Relaxed structures: P63/mmc Mg(0001) on Cmcm TiSi2(001)

14 cells of Mg(0001) on 5 of TiSi2(001), with [01-10] along [510]; the film is strained by +2.0% and −2.6% in the plane and +0.2% along its normal. The learned potential PET-MAD placed the film on the substrate, for up to three pairs of terminations. DFT then relaxed up to 6 Å on each side of the interface, with the rest of the substrate held and the rest of the film rigid, and the same atoms of each slab alone.

The interface (Mg70Si70Ti35), relaxed in r2SCAN+rVV10:
175
Lattice="-8.806 -6.7505 0 8.806 -6.7505 0 0 0 38.4" pbc="T T F"
Si -7.045 -6.157 7.547
Si -3.522 -6.157 7.547
Si 0 -6.157 7.547
Si 3.523 -6.157 7.547
Si 7.045 -6.157 7.547
Si -3.523 -10.126 7.698
Si -0.001 -10.126 7.698
Si 3.522 -10.126 7.698
Ti -5.282 -8.126 7.747
Ti -1.759 -8.126 7.747
Ti 1.763 -8.126 7.747
Ti 5.285 -8.126 7.747
Si -1.762 -3.376 7.698
Si 1.761 -3.376 7.698
Ti 0.002 -1.375 7.747
Ti 0.001 -12.127 9.431
Si -1.758 -10.113 9.405
Si 1.765 -10.113 9.405
Ti -5.283 -5.376 9.431
Ti -1.76 -5.376 9.431
Ti 1.762 -5.376 9.431
Ti 5.285 -5.376 9.431
Si -3.519 -3.363 9.405
Si 0.003 -3.363 9.405
Si 3.526 -3.363 9.405
Si -7.044 -7.538 9.464
Si -3.521 -7.538 9.464
Si 0.001 -7.538 9.464
Si 3.523 -7.538 9.464
Si 7.046 -7.538 9.464
Si -3.523 -10.134 11.221
Si 0 -10.134 11.221
Si 3.522 -10.134 11.221
Ti -5.283 -8.152 11.246
Ti -1.761 -8.152 11.246
Ti 1.762 -8.152 11.246
Ti 5.284 -8.152 11.246
Si -7.045 -5.938 11.217
Si -3.523 -5.938 11.217
Si -0.001 -5.938 11.217
Si 3.522 -5.938 11.217
Si 7.044 -5.938 11.217
Si -1.762 -3.383 11.221
Si 1.761 -3.383 11.221
Ti 0 -1.401 11.246
Ti 0 -12.109 12.978
Si -1.761 -10.122 12.978
Si 1.761 -10.122 12.978
Si -7.045 -7.539 12.978
Si -3.522 -7.539 12.978
Si 0 -7.539 12.978
Si 3.522 -7.539 12.978
Si 7.045 -7.539 12.978
Ti -5.284 -5.359 12.978
Ti -1.761 -5.359 12.978
Ti 1.761 -5.359 12.978
Ti 5.284 -5.359 12.978
Si -3.522 -3.372 12.978
Si 0 -3.372 12.978
Si 3.522 -3.372 12.978
Ti -5.284 -8.139 14.744
Ti -1.755 -8.135 14.748
Si -3.521 -10.133 14.761
Si 0.004 -10.13 14.766
Si 3.523 -10.13 14.774
Ti 1.764 -8.134 14.762
Ti 5.282 -8.136 14.761
Si 3.52 -5.958 14.757
Si -7.045 -5.946 14.751
Si -3.522 -5.949 14.757
Si 0 -5.949 14.758
Si 7.043 -5.949 14.75
Si -1.763 -3.381 14.774
Si 1.76 -3.386 14.766
Ti -0.001 -1.388 14.754
Ti -0.003 -12.128 16.544
Si -3.523 -7.558 16.494
Si -7.041 -7.532 16.5
Si -0.004 -7.51 16.529
Si 3.526 -7.503 16.549
Si 7.045 -7.508 16.525
Ti 5.283 -5.375 16.537
Si -1.758 -10.137 16.557
Si 1.761 -10.129 16.579
Ti -5.288 -5.378 16.558
Ti -1.764 -5.378 16.564
Ti 1.762 -5.38 16.554
Si -3.525 -3.378 16.595
Si 0.007 -3.388 16.583
Si 3.521 -3.392 16.561
Ti -5.281 -8.114 18.183
Ti -1.768 -8.116 18.196
Ti 1.753 -8.108 18.224
Ti 5.309 -8.105 18.23
Ti 0.017 -1.349 18.187
Si -3.515 -10.087 18.286
Si -0.008 -10.096 18.305
Si 3.509 -10.101 18.323
Si -1.746 -3.327 18.301
Si 1.784 -3.33 18.311
Si -7.07 -6.11 18.395
Si -3.544 -6.148 18.384
Si 7.024 -6.049 18.419
Si -0.001 -6.091 18.451
Si 3.538 -6.055 18.455
Mg -5.346 -5.566 20.353
Mg -2.143 -5.163 20.395
Mg 0.025 -12.7 20.472
Mg -1.781 -10.365 20.462
Mg 3.717 -3.957 20.458
Mg 1.553 -10.008 20.553
Mg -3.566 -7.974 20.586
Mg 0.714 -4.472 20.572
Mg 1.858 -1.558 20.574
Mg 4.581 -9.463 20.718
Mg -0.283 -7.601 20.675
Mg 5.606 -6.382 20.667
Mg -1.312 -2.049 20.665
Mg 2.676 -7.006 20.794
Mg 1.574 -11.793 23.1
Mg -5.356 -7.411 23.108
Mg -4.112 -4.557 23.129
Mg -1.034 -3.998 23.147
Mg -1.6 -12.215 23.155
Mg -3.491 -9.838 23.151
Mg -0.329 -9.379 23.191
Mg 2.777 -8.861 23.23
Mg 5.89 -8.307 23.225
Mg -2.2 -6.92 23.153
Mg 0.885 -6.387 23.232
Mg 4.021 -5.894 23.241
Mg 2.13 -3.517 23.167
Mg 0.251 -1.104 23.164
Mg 0.089 -12.801 25.749
Mg -1.798 -10.39 25.749
Mg 1.347 -9.908 25.749
Mg 4.492 -9.426 25.749
Mg -3.685 -7.979 25.749
Mg -0.54 -7.497 25.749
Mg 2.605 -7.015 25.749
Mg 5.75 -6.533 25.749
Mg -5.572 -5.569 25.749
Mg -2.427 -5.086 25.749
Mg 0.718 -4.604 25.749
Mg 3.863 -4.122 25.749
Mg -1.169 -2.193 25.749
Mg 1.976 -1.711 25.749
Mg -1.623 -12.201 28.347
Mg 1.522 -11.719 28.347
Mg -3.51 -9.79 28.347
Mg -0.365 -9.308 28.347
Mg 2.78 -8.826 28.347
Mg 5.925 -8.344 28.347
Mg -5.397 -7.38 28.347
Mg -2.252 -6.897 28.347
Mg 0.893 -6.415 28.347
Mg 4.038 -5.933 28.347
Mg -4.139 -4.487 28.347
Mg -0.994 -4.004 28.347
Mg 2.151 -3.522 28.347
Mg 0.264 -1.111 28.347
Mg 0.088 -12.802 30.966
Mg -1.799 -10.391 30.966
Mg 1.346 -9.908 30.966
Mg 4.491 -9.426 30.966
Mg -3.686 -7.98 30.966
Mg -0.541 -7.497 30.966
Mg 2.604 -7.015 30.966
Mg 5.749 -6.533 30.966
Mg -5.573 -5.569 30.966
Mg -2.428 -5.087 30.966
Mg 0.717 -4.604 30.966
Mg 3.862 -4.122 30.966
Mg -1.17 -2.193 30.966
Mg 1.975 -1.711 30.966

The strained slab of P63/mmc Mg(0001) alone (Mg70), relaxed in r2SCAN+rVV10:
70
Lattice="-8.806 -6.7505 0 8.806 -6.7505 0 0 0 24" pbc="T T F"
Mg 0.104 -12.8 6.784
Mg -1.781 -10.388 6.788
Mg 1.365 -9.903 6.791
Mg 4.509 -9.422 6.794
Mg -3.669 -7.978 6.788
Mg -0.525 -7.494 6.787
Mg 2.62 -7.01 6.785
Mg 5.765 -6.528 6.787
Mg -5.557 -5.566 6.783
Mg -2.413 -5.084 6.791
Mg 0.735 -4.6 6.786
Mg 3.875 -4.118 6.79
Mg -1.155 -2.192 6.787
Mg 1.99 -1.709 6.785
Mg -1.611 -12.213 9.406
Mg 1.535 -11.732 9.404
Mg -3.497 -9.802 9.407
Mg -0.351 -9.32 9.406
Mg 2.794 -8.838 9.408
Mg 5.938 -8.358 9.405
Mg -5.382 -7.392 9.404
Mg -2.238 -6.91 9.406
Mg 0.905 -6.425 9.404
Mg 4.051 -5.944 9.405
Mg -4.126 -4.499 9.406
Mg -0.98 -4.016 9.406
Mg 2.164 -3.534 9.407
Mg 0.276 -1.122 9.405
Mg 0.108 -12.799 12
Mg -1.779 -10.389 12
Mg 1.366 -9.906 12
Mg 4.511 -9.424 12
Mg -3.666 -7.978 12
Mg -0.521 -7.495 12
Mg 2.624 -7.013 12
Mg 5.769 -6.531 12
Mg -5.553 -5.567 12
Mg -2.408 -5.085 12
Mg 0.737 -4.602 12
Mg 3.882 -4.12 12
Mg -1.15 -2.191 12
Mg 1.995 -1.709 12
Mg -1.604 -12.2 14.598
Mg 1.541 -11.717 14.598
Mg -3.491 -9.789 14.598
Mg -0.346 -9.306 14.598
Mg 2.799 -8.824 14.598
Mg 5.944 -8.342 14.598
Mg -5.378 -7.378 14.598
Mg -2.233 -6.896 14.598
Mg 0.912 -6.413 14.598
Mg 4.057 -5.931 14.598
Mg -4.12 -4.485 14.598
Mg -0.975 -4.003 14.598
Mg 2.17 -3.52 14.598
Mg 0.283 -1.109 14.598
Mg 0.107 -12.8 17.217
Mg -1.78 -10.389 17.217
Mg 1.365 -9.907 17.217
Mg 4.51 -9.424 17.217
Mg -3.667 -7.978 17.217
Mg -0.522 -7.496 17.217
Mg 2.623 -7.013 17.217
Mg 5.768 -6.531 17.217
Mg -5.554 -5.567 17.217
Mg -2.409 -5.085 17.217
Mg 0.736 -4.603 17.217
Mg 3.881 -4.12 17.217
Mg -1.151 -2.192 17.217
Mg 1.994 -1.709 17.217
